Relaxed structures: Imm2 Cu2SnTe3(010) on Pm-3m HoHg(100)

3 cells of Cu2SnTe3(010) on 6 of HoHg(100), with [10-1] along [010]; the film is strained by +3.8% and −1.8% in the plane and −0.6% along its normal. The learned potential PET-MAD placed the film on the substrate, for up to three pairs of terminations. DFT then relaxed up to 6 Å on each side of the interface, with the rest of the substrate held and the rest of the film rigid, and the same atoms of each slab alone.

The interface (12 Cu, 24 Hg, 24 Ho, 6 Sn and 18 Te atoms), relaxed in r2SCAN+rVV10:
84
Lattice="7.32 0 0 0 10.98 0 0 0 40.32" pbc="T T F"
Hg 1.829 1.824 7.419
Hg 5.489 1.824 7.419
Hg 1.829 5.484 7.419
Hg 5.489 5.484 7.419
Hg 1.829 9.144 7.419
Hg 5.489 9.144 7.419
Ho 0 3.655 9.101
Ho 3.66 3.655 9.101
Ho 0 7.315 9.101
Ho 3.66 7.315 9.101
Ho 0 10.975 9.101
Ho 3.66 10.975 9.101
Hg 1.834 1.836 10.985
Hg 5.494 1.836 10.985
Hg 1.834 5.496 10.985
Hg 5.494 5.496 10.985
Hg 1.834 9.156 10.985
Hg 5.494 9.156 10.985
Ho 0 0 12.865
Ho 3.66 0 12.865
Ho 0 3.66 12.865
Ho 3.66 3.66 12.865
Ho 0 7.32 12.865
Ho 3.66 7.32 12.865
Hg 1.83 1.83 14.695
Hg 5.49 1.83 14.695
Hg 1.83 5.49 14.695
Hg 5.49 5.49 14.695
Hg 1.83 9.15 14.695
Hg 5.49 9.15 14.695
Ho 3.693 0.022 16.492
Ho 0.103 0.068 16.547
Ho 3.608 3.603 16.532
Ho 3.674 7.298 16.485
Ho 7.243 7.335 16.488
Ho 7.299 3.63 16.558
Hg 1.789 9.117 18.105
Hg 1.735 5.496 18.16
Hg 5.543 1.793 18.26
Hg 5.622 9.289 18.316
Hg 5.582 5.413 18.356
Hg 1.334 2.009 18.842
Ho 3.463 0 19.969
Ho 3.739 3.633 19.994
Ho 3.756 7.409 19.956
Ho 7.176 7.323 20.212
Ho 7.018 10.963 20.692
Ho 7.027 3.68 21.332
Te 1.96 5.513 21.282
Cu 1.964 1.834 21.601
Te 1.89 9.08 21.622
Cu 5.327 5.923 21.866
Cu 5.27 8.714 21.92
Te 4.811 1.63 22.044
Sn 6.888 7.255 23.706
Sn 1.673 0.43 23.773
Sn 4.298 4.37 23.788
Te 1.417 3.401 23.988
Te 6.393 10.178 23.981
Te 4.002 7.236 24.127
Cu 5.276 0.539 26.06
Te 5.331 3.14 26.134
Cu 0.293 4.243 26.224
Te 2.925 10.542 26.174
Te 0.552 6.766 26.29
Cu 2.753 8.022 26.286
Te 1.726 3.127 27.996
Te 4.166 6.787 27.996
Te 6.606 10.447 27.996
Cu 1.609 0.546 28.113
Cu 4.05 4.206 28.113
Cu 6.489 7.866 28.113
Sn 5.429 0.457 30.329
Te 5.145 3.332 30.288
Sn 0.549 4.117 30.329
Te 0.265 6.992 30.288
Sn 2.989 7.777 30.329
Te 2.705 10.652 30.288
Cu 1.215 0.82 31.976
Cu 3.655 4.48 31.976
Cu 6.095 8.14 31.976
Te 1.59 3.206 32.7
Te 4.03 6.866 32.7
Te 6.47 10.526 32.7

The strained slab of Imm2 Cu2SnTe3(010) alone (12 Cu, 6 Sn and 18 Te atoms), relaxed in r2SCAN+rVV10:
36
Lattice="7.32 0 0 0 10.98 0 0 0 25.6" pbc="T T F"
Te 5.267 3.178 7.228
Te 0.386 6.837 7.229
Te 2.825 10.499 7.229
Cu 4.886 0.788 7.937
Cu 0.007 4.447 7.938
Cu 2.445 8.109 7.937
Sn 1.762 0.426 9.592
Te 1.476 3.302 9.631
Sn 4.203 4.086 9.591
Te 3.915 6.962 9.629
Sn 6.642 7.746 9.591
Te 6.355 10.622 9.63
Cu 5.277 0.542 11.797
Cu 0.397 4.203 11.797
Cu 2.837 7.862 11.797
Te 5.395 3.123 11.913
Te 0.515 6.783 11.913
Te 2.955 10.442 11.913
Te 1.728 3.112 13.705
Te 4.168 6.772 13.705
Te 6.609 10.432 13.705
Cu 1.612 0.531 13.822
Cu 4.052 4.191 13.822
Cu 6.492 7.851 13.822
Sn 5.432 0.442 16.038
Te 5.147 3.318 15.998
Sn 0.552 4.102 16.038
Te 0.267 6.978 15.998
Sn 2.992 7.762 16.038
Te 2.707 10.638 15.998
Cu 1.218 0.806 17.685
Cu 3.658 4.466 17.685
Cu 6.098 8.126 17.685
Te 1.592 3.192 18.41
Te 4.032 6.852 18.41
Te 6.472 10.512 18.41
